Relaxed surfaces of VTa3P4 (P63/mmc)

Miller indices refer to the conventional cell with roughly a = 3.3 Å, c = 25.9 Å. A slab's termination, or an adsorbate's site, needn't be the most stable one. Unless it was free, the lattice is the bulk crystal's, which may come from another functional.

A (10-18) slab (48 P, 36 Ta and 12 V atoms), relaxed in r2SCAN:
96
Lattice="3.3295 0 0 0 34.6241 0 0 0 26.5011" pbc="T T F"
P 1.665 24.417 7.387
P 0 11.477 7.473
P 1.665 15.766 7.481
P 0 20.1 7.452
Ta 0 22.653 7.948
Ta 0 5.37 8.012
P 0 7.84 7.983
V 1.665 9.746 7.964
Ta 0 13.974 8.047
Ta 1.665 18.324 7.997
V 1.665 26.874 7.994
P 1.665 29.309 8.046
Ta 1.665 0.952 8.104
P 1.665 3.458 8.052
P 0 33.683 8.099
Ta 0 31.146 8.16
P 0 26.349 9.588
P 1.665 13.307 9.729
P 0 17.662 9.718
P 1.665 22.01 9.682
Ta 1.665 7.274 9.901
V 0 11.512 9.939
V 0 28.778 9.881
Ta 0 2.874 10.001
Ta 0 20.128 10.031
Ta 1.665 24.487 9.952
Ta 1.665 15.765 10.065
Ta 1.665 33.095 10.058
P 1.665 9.75 10.31
P 0 5.398 10.398
P 1.665 1.005 10.487
P 0 31.252 10.524
P 1.665 28.322 11.672
P 0 23.927 11.797
P 0 15.197 11.872
P 1.665 19.556 11.87
Ta 0 9.175 12.089
Ta 0 26.468 12.096
Ta 1.665 4.778 12.186
V 1.665 13.445 12.19
Ta 1.665 22.062 12.213
V 1.665 30.764 12.231
Ta 0 0.399 12.298
Ta 0 17.675 12.264
P 0 11.659 12.445
P 1.665 7.293 12.475
P 0 2.918 12.567
P 1.665 33.182 12.579
P 1.665 25.852 13.934
P 0 30.212 13.922
P 0 21.477 14.026
P 1.665 17.111 14.056
Ta 1.665 11.094 14.238
Ta 1.665 28.371 14.203
Ta 0 6.708 14.288
V 0 15.325 14.312
Ta 0 23.992 14.315
V 0 32.63 14.27
Ta 1.665 2.302 14.405
Ta 1.665 19.595 14.412
P 0 9.214 14.631
P 1.665 13.572 14.63
P 1.665 4.843 14.704
P 0 0.447 14.829
P 0 27.765 16.014
P 1.665 32.142 15.977
P 1.665 23.371 16.104
P 0 19.019 16.192
Ta 0 13.005 16.436
Ta 0 30.299 16.443
Ta 0 4.283 16.549
Ta 1.665 8.642 16.47
Ta 1.665 25.896 16.5
V 1.665 17.258 16.563
Ta 0 21.496 16.6
V 1.665 34.616 16.621
P 0 6.759 16.82
P 1.665 11.108 16.783
P 0 15.463 16.773
P 1.665 2.421 16.913
Ta 1.665 32.248 18.34
P 0 25.312 18.449
Ta 0 27.818 18.397
P 1.665 29.711 18.402
V 0 1.896 18.507
Ta 0 10.445 18.504
Ta 1.665 14.796 18.455
V 0 19.024 18.538
P 1.665 20.929 18.518
Ta 1.665 23.4 18.489
P 0 34.085 18.456
Ta 1.665 6.117 18.554
P 1.665 8.67 19.05
P 0 13.003 19.02
P 1.665 17.292 19.029
P 0 4.353 19.114

A (10-10) slab (32 P, 24 Ta and 8 V atoms), relaxed in r2SCAN:
64
Lattice="3.3295 0 0 0 25.8372 0 0 0 25.4347" pbc="T T F"
P 0 14.441 7.454
P 0 17.745 7.5
P 0 21.011 7.5
P 0 24.315 7.454
Ta 1.665 6.459 8.506
V 1.665 13.088 8.507
Ta 1.665 16.129 8.462
Ta 1.665 19.378 8.489
Ta 1.665 22.627 8.462
V 1.665 25.668 8.507
Ta 1.665 3.127 8.56
Ta 1.665 9.791 8.56
P 0 1.458 9.251
P 0 4.805 9.258
P 0 8.114 9.258
P 0 11.46 9.251
P 1.665 14.502 10.382
P 1.665 17.743 10.405
P 1.665 21.013 10.405
P 1.665 24.254 10.382
Ta 0 3.121 11.181
Ta 0 6.459 11.188
Ta 0 9.797 11.181
V 0 12.946 11.273
V 0 25.81 11.273
Ta 0 16.091 11.363
Ta 0 19.378 11.376
Ta 0 22.665 11.363
P 1.665 4.806 12.144
P 1.665 8.112 12.144
P 1.665 1.509 12.186
P 1.665 11.409 12.186
P 0 14.428 13.249
P 0 24.328 13.249
P 0 17.725 13.291
P 0 21.031 13.291
Ta 1.665 3.172 14.072
Ta 1.665 6.459 14.059
Ta 1.665 9.746 14.072
V 1.665 0.027 14.161
V 1.665 12.891 14.161
Ta 1.665 19.378 14.247
Ta 1.665 16.04 14.255
Ta 1.665 22.716 14.255
P 0 4.824 15.031
P 0 8.094 15.031
P 0 1.583 15.053
P 0 11.335 15.053
P 1.665 14.377 16.185
P 1.665 17.723 16.178
P 1.665 21.033 16.178
P 1.665 24.379 16.185
V 0 0.169 16.928
Ta 0 6.459 16.947
V 0 12.749 16.928
Ta 0 16.046 16.876
Ta 0 19.378 16.929
Ta 0 22.71 16.876
Ta 0 3.21 16.973
Ta 0 9.708 16.973
P 1.665 4.826 17.935
P 1.665 8.092 17.935
P 1.665 1.523 17.981
P 1.665 11.396 17.981

A (10-12) slab (32 P, 24 Ta and 8 V atoms), relaxed in r2SCAN:
64
Lattice="3.3295 0 0 0 26.472 0 0 0 26.1779" pbc="T T F"
Ta 0 7.805 7.745
P 0 15.912 7.652
P 1.665 9.617 7.942
P 1.665 26.034 8.3
Ta 1.665 17.493 8.433
Ta 0 4.392 8.478
P 1.665 6.186 8.529
V 0 1.119 9.041
V 1.665 14.626 8.962
P 1.665 22.829 9.053
P 1.665 2.856 9.43
Ta 1.665 11.459 9.636
P 1.665 19.654 9.607
Ta 0 24.63 9.655
P 0 13.239 10.056
Ta 1.665 8.251 10.157
Ta 0 21.471 10.346
P 1.665 16.431 10.556
P 0 10.063 10.833
Ta 1.665 4.925 10.906
Ta 0 18.254 11.029
P 0 0.141 11.183
P 0 6.801 11.454
V 1.665 1.86 11.712
V 0 15.116 11.73
P 0 23.452 11.888
P 0 3.557 12.237
Ta 0 12.044 12.337
Ta 1.665 25.266 12.484
P 0 20.254 12.551
P 1.665 13.822 12.93
Ta 0 8.801 13.013
P 0 17.041 13.249
Ta 1.665 22.061 13.166
P 1.665 10.608 13.628
Ta 0 5.596 13.694
Ta 1.665 18.819 13.843
P 1.665 0.832 13.941
P 1.665 7.41 14.29
V 1.665 15.746 14.449
V 0 2.529 14.467
P 1.665 24.061 14.723
P 1.665 4.248 14.995
Ta 1.665 12.608 15.15
P 1.665 20.801 15.346
Ta 0 25.936 15.272
P 0 14.431 15.623
Ta 1.665 9.39 15.832
Ta 0 22.613 16.02
P 1.665 17.624 16.124
Ta 1.665 6.231 16.523
Ta 0 19.404 16.544
P 0 11.208 16.572
P 0 1.533 16.748
V 1.665 3.27 17.137
P 0 8.032 17.125
V 0 16.236 17.218
P 0 24.676 17.646
Ta 1.665 -0.001 17.703
Ta 0 13.369 17.746
P 0 4.827 17.877
P 0 21.248 18.236
Ta 1.665 23.06 18.436
P 1.665 14.95 18.527

A (10-11) slab (64 P, 48 Ta and 16 V atoms), relaxed in r2SCAN with the first 48 atoms held:
128
Lattice="6.6551 0 0 1.6658 25.9976 0 0 0 27.2171" pbc="T T F"
Ta 3.309 15.324 11.448
Ta 6.637 15.324 11.448
P 1.648 23.625 11.408
P 4.975 23.625 11.408
P 1.673 7.31 11.537
P 5.001 7.31 11.537
Ta 3.31 18.62 11.817
Ta 6.638 18.62 11.817
P 1.672 10.571 11.9
P 4.999 10.571 11.9
Ta 3.309 21.916 12.183
Ta 6.637 21.916 12.183
V 3.324 25.039 12.54
V 6.651 25.039 12.54
Ta 1.672 2.164 12.897
Ta 5 2.164 12.897
P 3.309 13.508 13.18
P 6.637 13.508 13.18
Ta 1.671 5.46 13.264
Ta 4.998 5.46 13.264
P 3.308 16.769 13.543
P 6.636 16.769 13.543
Ta 1.672 8.755 13.633
Ta 5 8.755 13.633
P 3.334 0.454 13.672
P 6.661 0.454 13.672
P 3.308 20.044 13.909
P 6.636 20.044 13.909
P 3.335 3.715 14.037
P 6.662 3.715 14.037
V 1.658 11.88 13.973
V 4.985 11.88 13.973
Ta 1.643 15.005 14.313
Ta 4.971 15.005 14.313
P 3.309 23.305 14.273
P 6.637 23.305 14.273
P 3.335 6.991 14.402
P 6.662 6.991 14.402
Ta 1.645 18.3 14.682
Ta 4.972 18.3 14.682
P 3.334 10.252 14.766
P 6.661 10.252 14.766
Ta 1.643 21.596 15.049
Ta 4.971 21.596 15.049
V 1.658 24.719 15.405
V 4.985 24.719 15.405
Ta 3.334 1.844 15.762
Ta 6.661 1.844 15.762
P 3.321 14.079 7.442
P 6.648 14.079 7.442
P 3.317 17.399 7.818
P 6.644 17.399 7.818
Ta 1.687 9.249 8.198
Ta 5.014 9.249 8.198
P 3.316 20.692 8.183
P 6.644 20.692 8.183
V 1.688 12.603 8.361
V 5.016 12.603 8.361
P 3.349 7.483 8.648
P 6.676 7.483 8.648
Ta 1.659 15.675 8.595
Ta 4.987 15.675 8.595
P 3.318 24.012 8.554
P 6.645 24.012 8.554
P 3.347 10.904 8.936
P 6.675 10.904 8.936
Ta 1.654 18.939 8.963
Ta 4.981 18.939 8.963
Ta 1.657 22.205 9.32
Ta 4.985 22.205 9.32
V 1.682 25.258 9.754
V 5.01 25.258 9.754
Ta 3.34 2.531 10.215
Ta 6.668 2.531 10.215
P 1.654 13.837 10.332
P 4.982 13.837 10.332
Ta 3.337 5.767 10.483
Ta 6.664 5.767 10.483
P 1.674 0.79 10.737
P 5.002 0.79 10.737
Ta 3.338 9.071 10.705
Ta 6.666 9.071 10.705
P 1.647 17.089 10.683
P 4.975 17.089 10.683
P 1.647 20.366 11.049
P 4.975 20.366 11.049
V 3.324 12.201 11.098
V 6.651 12.201 11.098
P 1.674 4.052 11.197
P 5.001 4.052 11.197
Ta 3.332 5.164 16.128
Ta 6.659 5.164 16.128
P 1.642 13.189 16.13
P 4.97 13.189 16.13
P 1.642 16.478 16.383
P 4.969 16.478 16.383
P 1.663 0.15 16.517
P 4.991 0.15 16.517
Ta 3.329 8.447 16.494
Ta 6.656 8.447 16.494
V 3.307 11.493 16.734
V 6.635 11.493 16.734
P 1.642 19.705 16.745
P 4.969 19.705 16.745
P 1.668 3.384 16.819
P 4.996 3.384 16.819
Ta 3.305 14.778 17.004
Ta 6.633 14.778 17.004
P 1.643 22.977 17.227
P 4.97 22.977 17.227
P 1.666 6.699 17.402
P 4.994 6.699 17.402
Ta 3.303 17.998 17.402
Ta 6.631 17.998 17.402
P 1.664 9.974 17.641
P 4.991 9.974 17.641
Ta 3.305 21.23 17.723
Ta 6.633 21.23 17.723
V 3.308 24.518 18.186
V 6.635 24.518 18.186
Ta 1.662 1.536 18.602
Ta 4.989 1.536 18.602
Ta 1.664 4.691 18.806
Ta 4.992 4.691 18.806
P 1.663 25.82 19.409
P 4.991 25.82 19.409
P 3.327 3.199 19.727
P 6.655 3.199 19.727

A (10-14) slab (32 P, 24 Ta and 8 V atoms), relaxed in r2SCAN:
64
Lattice="3.3295 0 0 0 28.291 0 0 0 25.7677" pbc="T T F"
P 1.665 19.982 7.468
P 1.665 9.695 7.84
Ta 0 7.876 7.916
Ta 0 21.686 7.895
P 1.665 3.018 8.636
P 0 24.085 8.598
V 0 18.974 9.025
V 0 4.729 9.072
P 1.665 6.504 9.106
Ta 1.665 11.882 9.14
P 0 13.721 9.134
Ta 1.665 25.874 9.107
P 1.665 28.214 9.848
Ta 0 1.876 10.181
P 0 21.069 10.185
Ta 1.665 8.777 10.265
Ta 0 15.933 10.341
P 1.665 17.783 10.338
Ta 1.665 22.944 10.295
P 0 10.698 10.545
P 0 4.097 11.323
P 1.665 25.212 11.406
Ta 0 27.129 11.503
V 1.665 5.891 11.563
Ta 0 12.935 11.611
V 1.665 20.007 11.598
P 0 7.65 11.818
P 1.665 14.84 11.835
P 0 1.101 12.592
P 1.665 22.21 12.716
Ta 1.665 3.003 12.824
Ta 1.665 17.132 12.824
Ta 0 9.907 12.947
Ta 0 24.07 12.947
P 0 18.991 13.054
P 1.665 11.81 13.179
P 0 26.361 13.936
P 1.665 5.26 13.953
V 0 7.019 14.208
V 0 21.194 14.172
Ta 1.665 28.266 14.159
Ta 1.665 14.072 14.268
P 1.665 8.813 14.448
P 0 15.989 14.365
P 1.665 2.212 15.226
P 0 23.418 15.433
Ta 1.665 25.268 15.429
Ta 0 4.133 15.506
Ta 0 18.257 15.476
Ta 1.665 11.034 15.59
P 1.665 20.132 15.586
P 0 12.987 15.922
Ta 0 1.028 16.63
P 1.665 27.48 16.637
P 0 6.406 16.665
V 1.665 8.182 16.699
Ta 0 15.327 16.664
V 1.665 22.227 16.745
P 0 9.892 17.135
P 1.665 17.116 17.172
P 0 3.215 17.931
Ta 1.665 5.034 17.854
Ta 1.665 19.515 17.876
P 0 21.219 18.303

A (10-13) slab (64 P, 48 Ta and 16 V atoms), relaxed in r2SCAN with the first 56 atoms held:
128
Lattice="6.6551 0 0 -1.6577 27.2463 0 0 0 26.9516" pbc="T T F"
Ta -0.022 11.574 11.211
Ta 3.305 11.574 11.211
P 1.673 26.926 11.3
P 5.001 26.926 11.3
V 1.658 21.756 11.588
V 4.985 21.756 11.588
P 1.642 16.586 11.875
P 4.97 16.586 11.875
Ta 1.668 4.692 11.965
Ta 4.996 4.692 11.965
P 0.003 2.805 12.346
P 3.331 2.805 12.346
Ta -0.021 14.718 12.264
Ta 3.306 14.718 12.264
P -0.022 9.434 12.522
P 3.305 9.434 12.522
Ta 1.672 24.734 12.594
Ta 5 24.734 12.594
P 1.644 19.697 12.918
P 4.971 19.697 12.918
V 1.654 7.675 12.955
V 4.981 7.675 12.955
P 0.006 22.9 12.992
P 3.334 22.9 12.992
Ta -0.022 17.863 13.316
Ta 3.305 17.863 13.316
P 0.002 5.916 13.387
P 3.33 5.916 13.387
Ta 0.001 0.632 13.645
Ta 3.329 0.632 13.645
P -0.023 12.545 13.563
P 3.304 12.545 13.563
Ta 1.639 10.658 13.945
Ta 4.967 10.658 13.945
P 0.007 26.011 14.034
P 3.335 26.011 14.034
V -0.008 20.841 14.322
V 3.319 20.841 14.322
P -0.023 15.67 14.609
P 3.304 15.67 14.609
Ta 0.002 3.777 14.699
Ta 3.33 3.777 14.699
Ta 1.641 13.803 14.998
Ta 4.968 13.803 14.998
P 1.665 1.89 15.08
P 4.992 1.89 15.08
P 1.64 8.518 15.256
P 4.967 8.518 15.256
Ta 0.006 23.819 15.327
Ta 3.334 23.819 15.327
V -0.012 6.76 15.689
V 3.315 6.76 15.689
P -0.022 18.782 15.651
P 3.305 18.782 15.651
P 1.668 21.984 15.726
P 4.995 21.984 15.726
P 1.655 21.385 7.433
P 4.983 21.385 7.433
Ta -0.009 19.752 8.072
Ta 3.319 19.752 8.072
V 0.003 22.552 8.908
V 3.33 22.552 8.908
P -0.015 17.419 8.989
P 3.313 17.419 8.989
Ta 0.013 5.396 9.519
Ta 3.341 5.396 9.519
P 1.674 3.584 9.592
P 5.002 3.584 9.592
Ta 1.649 15.692 9.672
Ta 4.976 15.692 9.672
P 1.643 10.302 9.771
P 4.971 10.302 9.771
Ta 0.012 25.626 10.029
Ta 3.339 25.626 10.029
P 1.67 23.816 10.198
P 4.997 23.816 10.198
V 0.006 8.619 10.347
V 3.333 8.619 10.347
P -0.012 20.582 10.289
P 3.315 20.582 10.289
P 1.672 6.852 10.588
P 4.999 6.852 10.588
Ta 1.645 18.738 10.576
Ta 4.973 18.738 10.576
P 1.642 13.475 10.711
P 4.97 13.475 10.711
Ta 1.666 1.51 10.997
Ta 4.994 1.51 10.997
Ta 1.639 16.938 15.947
Ta 4.966 16.938 15.947
P 1.659 4.998 16.095
P 4.987 4.998 16.095
P 1.638 11.673 16.269
P 4.965 11.673 16.269
Ta 0.004 26.987 16.385
Ta 3.332 26.987 16.385
Ta -0.027 9.776 16.713
Ta 3.3 9.776 16.713
P 1.668 25.097 16.685
P 4.996 25.097 16.685
V 1.644 20.029 16.991
V 4.972 20.029 16.991
Ta 1.657 2.883 17.428
Ta 4.985 2.883 17.428
P 1.639 14.834 17.38
P 4.967 14.834 17.38
Ta -0.026 12.996 17.549
Ta 3.301 12.996 17.549
P -0.004 0.978 17.952
P 3.323 0.978 17.952
Ta 1.663 22.907 18.044
Ta 4.991 22.907 18.044
P -0.033 7.608 18.076
P 3.294 7.608 18.076
V 1.63 5.834 18.273
V 4.957 5.834 18.273
P 0.001 21.058 18.46
P 3.329 21.058 18.46
P -0.008 4.153 18.863
P 3.319 4.153 18.863
Ta 1.664 25.961 18.9
Ta 4.992 25.961 18.9
P -0.035 10.926 19.039
P 3.293 10.926 19.039
Ta 1.626 9.105 19.118
Ta 4.953 9.105 19.118
P 0 24.308 19.488
P 3.328 24.308 19.488

A (11-20) slab (64 P, 48 Ta and 16 V atoms), relaxed in r2SCAN:
128
Lattice="5.7623 0 0 0 25.8372 0 0 0 26.5534" pbc="T T F"
P 1.965 4.79 7.301
P 1.965 8.129 7.301
P 3.797 17.708 7.301
P 3.797 21.048 7.301
P 1.861 1.42 7.381
P 1.861 11.499 7.381
P 3.901 14.339 7.381
P 3.901 24.417 7.381
Ta 0.189 3.129 7.746
Ta 0.189 9.789 7.746
Ta 5.573 16.048 7.746
Ta 5.573 22.708 7.746
V 0 0 7.781
Ta 0.237 6.459 7.803
V 0 12.919 7.781
Ta 5.526 19.378 7.803
V 2.881 0 9.071
Ta 2.81 3.123 9.073
P 4.737 4.798 9.117
Ta 2.824 6.459 9.079
P 4.737 8.121 9.117
Ta 2.81 9.796 9.073
V 2.881 12.919 9.071
Ta 2.952 16.041 9.073
P 1.025 17.716 9.117
Ta 2.938 19.378 9.079
P 1.025 21.04 9.117
Ta 2.952 22.714 9.073
P 4.735 1.538 9.159
P 4.735 11.38 9.159
P 1.027 14.457 9.159
P 1.027 24.299 9.159
V 0 0 10.82
P 1.926 1.524 10.79
Ta 0.008 3.144 10.777
P 1.931 4.809 10.784
Ta 0.003 6.459 10.767
P 1.931 8.11 10.784
Ta 0.008 9.775 10.777
P 1.926 11.394 10.79
V 0 12.919 10.82
P 3.836 14.443 10.79
Ta 5.754 16.062 10.777
P 3.831 17.727 10.784
Ta 5.759 19.378 10.767
P 3.831 21.029 10.784
Ta 5.754 22.694 10.777
P 3.836 24.313 10.79
V 2.881 0 12.428
Ta 2.886 3.146 12.436
P 4.803 4.811 12.445
Ta 2.885 6.459 12.436
P 4.803 8.108 12.445
Ta 2.886 9.773 12.436
V 2.881 12.919 12.428
Ta 2.876 16.064 12.436
P 0.96 17.729 12.445
Ta 2.878 19.378 12.436
P 0.96 21.027 12.445
Ta 2.876 22.692 12.436
P 4.808 1.528 12.453
P 4.808 11.391 12.453
P 0.954 14.446 12.453
P 0.954 24.31 12.453
V 0 0 14.127
P 1.927 1.528 14.102
Ta 0.005 3.146 14.119
P 1.921 4.811 14.109
Ta 0.003 6.459 14.119
P 1.921 8.108 14.109
Ta 0.005 9.773 14.119
P 1.927 11.391 14.102
V 0 12.919 14.127
P 3.835 14.446 14.102
Ta 5.757 16.064 14.119
P 3.841 17.729 14.109
Ta 5.759 19.378 14.119
P 3.841 21.026 14.109
Ta 5.757 22.692 14.119
P 3.835 24.31 14.102
V 2.881 0 15.735
V 2.881 12.919 15.735
P 4.807 1.524 15.764
Ta 2.889 3.144 15.778
P 4.812 4.808 15.771
Ta 2.884 6.459 15.788
P 4.812 8.11 15.771
Ta 2.889 9.775 15.778
P 4.807 11.394 15.764
P 0.955 14.443 15.764
Ta 2.873 16.062 15.778
P 0.95 17.727 15.771
Ta 2.878 19.378 15.788
P 0.95 21.029 15.771
Ta 2.873 22.694 15.778
P 0.955 24.313 15.764
P 1.854 1.538 17.395
P 1.856 4.798 17.437
P 1.856 8.121 17.437
P 1.854 11.38 17.395
P 3.909 14.457 17.395
P 3.906 17.716 17.437
P 3.906 21.04 17.437
P 3.909 24.299 17.395
V 0 0 17.483
Ta 5.691 3.123 17.481
Ta 5.705 6.459 17.476
Ta 5.691 9.796 17.481
V 0 12.919 17.483
Ta 0.071 16.041 17.481
Ta 0.057 19.378 17.476
Ta 0.071 22.715 17.481
V 2.881 0 18.773
Ta 3.07 3.129 18.809
Ta 3.118 6.459 18.752
Ta 3.07 9.789 18.809
V 2.881 12.919 18.773
Ta 2.692 16.048 18.809
Ta 2.644 19.378 18.752
Ta 2.692 22.708 18.809
P 4.742 1.42 19.173
P 4.742 11.499 19.173
P 1.02 14.339 19.173
P 1.02 24.417 19.173
P 4.847 4.79 19.254
P 4.847 8.129 19.254
P 0.916 17.708 19.254
P 0.916 21.048 19.254

A (10-18) slab (32 P, 24 Ta and 8 V atoms), relaxed in RPBE with the first 32 atoms held:
64
Lattice="3.3059 0 0 0 34.9154 0 0 0 22.2654" pbc="T T F"
P 0 26.323 9.611
P 0 17.47 9.719
P 1.653 21.895 9.666
P 1.653 13.043 9.774
Ta 1.653 6.966 9.997
Ta 1.653 24.424 9.997
Ta 0 2.538 10.052
V 0 11.267 10.052
Ta 1.653 15.568 10.108
Ta 0 19.996 10.052
V 0 28.724 10.052
Ta 1.653 33.025 10.107
P 1.653 9.491 10.331
P 1.653 0.638 10.439
P 0 5.063 10.386
P 0 31.126 10.494
P 0 23.773 11.827
P 1.653 28.201 11.772
P 0 14.92 11.934
P 1.653 19.348 11.88
Ta 1.653 4.416 12.213
Ta 0 8.844 12.158
V 1.653 13.145 12.213
Ta 1.653 21.874 12.213
Ta 0 26.302 12.158
V 1.653 30.602 12.213
Ta 0 17.446 12.269
Ta 0 34.903 12.268
P 1.653 6.941 12.547
P 0 11.369 12.492
P 0 2.516 12.6
P 1.653 33.004 12.655
P 0 20.006 7.44
P 1.653 24.448 7.407
P 1.653 15.605 7.493
P 0 11.235 7.599
Ta 0 22.604 7.939
Ta 0 5.094 7.999
P 0 7.601 8.025
Ta 1.653 18.186 7.992
Ta 1.653 0.637 8.051
P 1.653 3.162 8.055
V 1.653 9.526 8.063
Ta 0 13.787 8.062
V 1.653 26.86 8.103
P 1.653 29.24 8.138
Ta 0 31.125 8.119
P 0 33.646 8.083
Ta 1.653 28.202 14.146
P 0 30.087 14.127
Ta 1.653 10.625 14.203
V 0 14.886 14.202
P 1.653 16.81 14.241
P 0 21.249 14.21
Ta 0 23.775 14.214
P 1.653 25.681 14.182
V 0 32.467 14.162
Ta 1.653 1.807 14.326
Ta 0 6.226 14.273
Ta 1.653 19.317 14.266
P 1.653 13.177 14.667
P 1.653 4.405 14.826
P 0 8.807 14.773
P 0 34.879 14.858

A (10-18) slab (32 P, 24 Ta and 8 V atoms), relaxed in RPBE with the first 32 atoms held:
64
Lattice="3.3059 0 0 0 34.9154 0 0 0 22.2654" pbc="T T F"
P 1.653 15.605 6.243
P 0 20.006 6.19
P 1.653 24.448 6.157
P 0 11.235 6.349
Ta 0 5.094 6.749
Ta 1.653 18.186 6.742
Ta 0 22.604 6.689
Ta 1.653 0.637 6.801
P 1.653 3.162 6.805
P 0 7.601 6.775
V 1.653 9.526 6.813
Ta 0 13.787 6.812
P 0 33.646 6.833
V 1.653 26.86 6.853
P 1.653 29.24 6.888
Ta 0 31.125 6.869
P 1.653 21.895 8.416
P 0 26.323 8.361
P 1.653 13.043 8.524
P 0 17.47 8.469
Ta 1.653 6.966 8.747
Ta 1.653 24.424 8.747
Ta 0 2.538 8.802
V 0 11.267 8.802
Ta 0 19.996 8.802
V 0 28.724 8.802
Ta 1.653 15.568 8.858
Ta 1.653 33.025 8.857
P 0 5.063 9.136
P 1.653 9.491 9.081
P 1.653 0.638 9.189
P 0 31.126 9.244
P 1.653 28.203 10.458
P 1.653 19.307 10.608
P 0 23.746 10.557
P 0 14.863 10.656
Ta 0 8.814 10.944
Ta 0 0.007 11.031
Ta 1.653 4.409 11.008
V 1.653 13.13 11.031
Ta 1.653 21.838 11.037
Ta 0 26.292 10.977
Ta 0 17.393 11.075
V 1.653 30.657 11.122
P 0 2.498 11.347
P 1.653 6.901 11.3
P 0 11.312 11.262
P 1.653 33.016 11.385
Ta 1.653 28.179 12.843
V 0 14.829 12.939
P 0 30.077 12.931
V 0 32.441 12.875
Ta 0 6.206 13.039
Ta 1.653 10.592 12.978
P 1.653 16.753 13.019
Ta 1.653 19.263 13.002
P 0 21.204 13.003
Ta 0 23.739 12.951
P 1.653 25.654 12.972
Ta 1.653 1.797 13.083
P 1.653 13.137 13.458
P 1.653 4.387 13.605
P 0 8.775 13.55
P 0 34.863 13.605

A (10-18) slab with N added as an adsorbate (1 N, 64 P, 48 Ta and 16 V atoms), relaxed in RPBE with the first 64 atoms held:
129
Lattice="6.6117 0 0 0 34.9154 0 0 0 22.2654" pbc="T T F"
P 1.653 15.605 6.243
P 4.959 15.605 6.243
P 0 20.006 6.19
P 3.306 20.006 6.19
P 1.653 24.448 6.157
P 4.959 24.448 6.157
P 0 11.235 6.349
P 3.306 11.235 6.349
Ta 0 5.094 6.749
Ta 3.306 5.094 6.749
Ta 1.653 18.186 6.742
Ta 4.959 18.186 6.742
Ta 0 22.604 6.689
Ta 3.306 22.604 6.689
Ta 1.653 0.637 6.801
Ta 4.959 0.637 6.801
P 1.653 3.162 6.805
P 4.959 3.162 6.805
P 0 7.601 6.775
P 3.306 7.601 6.775
V 1.653 9.526 6.813
V 4.959 9.526 6.813
Ta 0 13.787 6.812
Ta 3.306 13.787 6.812
P 0 33.646 6.833
P 3.306 33.646 6.833
V 1.653 26.86 6.853
V 4.959 26.86 6.853
P 1.653 29.24 6.888
P 4.959 29.24 6.888
Ta 0 31.125 6.869
Ta 3.306 31.125 6.869
P 1.653 21.895 8.416
P 4.959 21.895 8.416
P 0 26.323 8.361
P 3.306 26.323 8.361
P 1.653 13.043 8.524
P 4.959 13.043 8.524
P 0 17.47 8.469
P 3.306 17.47 8.469
Ta 1.653 6.966 8.747
Ta 4.959 6.966 8.747
Ta 1.653 24.424 8.747
Ta 4.959 24.424 8.747
Ta 0 2.538 8.802
Ta 3.306 2.538 8.802
V 0 11.267 8.802
V 3.306 11.267 8.802
Ta 0 19.996 8.802
Ta 3.306 19.996 8.802
V 0 28.724 8.802
V 3.306 28.724 8.802
Ta 1.653 15.568 8.858
Ta 4.959 15.568 8.858
Ta 1.653 33.025 8.857
Ta 4.959 33.025 8.857
P 0 5.063 9.136
P 3.306 5.063 9.136
P 1.653 9.491 9.081
P 4.959 9.491 9.081
P 1.653 0.638 9.189
P 4.959 0.638 9.189
P 0 31.126 9.244
P 3.306 31.126 9.244
P 1.653 28.174 10.439
P 4.959 28.174 10.442
P 1.653 19.31 10.607
P 4.959 19.31 10.607
P 0 23.743 10.557
P 3.306 23.743 10.557
P 0 14.87 10.656
P 3.306 14.87 10.656
Ta 0 8.824 10.944
Ta 3.306 8.824 10.944
Ta 1.653 4.424 11.006
Ta 4.959 4.421 11.008
V 1.653 13.139 11.034
V 4.959 13.139 11.034
Ta 1.653 21.838 11.04
Ta 4.959 21.839 11.039
Ta 0.002 26.279 10.968
Ta 3.304 26.279 10.968
V 1.653 30.588 10.987
V 4.959 30.583 11.003
Ta 0.012 0 11.057
Ta 3.294 0 11.057
Ta 0 17.398 11.077
Ta 3.306 17.398 11.077
P 3.307 2.509 11.334
P 6.611 2.509 11.334
P 1.653 6.914 11.298
P 4.959 6.913 11.298
P 0 11.321 11.261
P 3.306 11.321 11.261
P 4.959 32.999 11.317
P 1.653 32.985 11.47
Ta 1.653 28.215 12.829
Ta 4.959 28.215 12.832
V 0 14.836 12.94
V 3.306 14.836 12.94
P 0.01 30.09 12.909
P 3.296 30.09 12.909
Ta 0.001 6.23 13.041
Ta 3.305 6.23 13.041
Ta 1.653 10.605 12.98
Ta 4.959 10.604 12.98
P 1.653 16.759 13.02
P 4.959 16.759 13.02
Ta 1.653 19.268 13.001
Ta 4.959 19.268 13.001
P 0 21.212 13.007
P 3.306 21.212 13.007
Ta 0.004 23.75 12.953
Ta 3.302 23.75 12.953
P 1.653 25.674 12.972
P 4.959 25.669 12.956
Ta 1.653 1.845 13.08
Ta 4.959 1.846 13.099
V 3.595 32.502 13.109
V 6.323 32.502 13.109
P 1.653 13.146 13.462
P 4.959 13.146 13.461
P 0.009 0.051 13.63
P 3.297 0.051 13.63
P 1.653 4.418 13.608
P 4.959 4.419 13.608
P 0.001 8.791 13.552
P 3.305 8.791 13.552
N 4.959 32.364 14.225
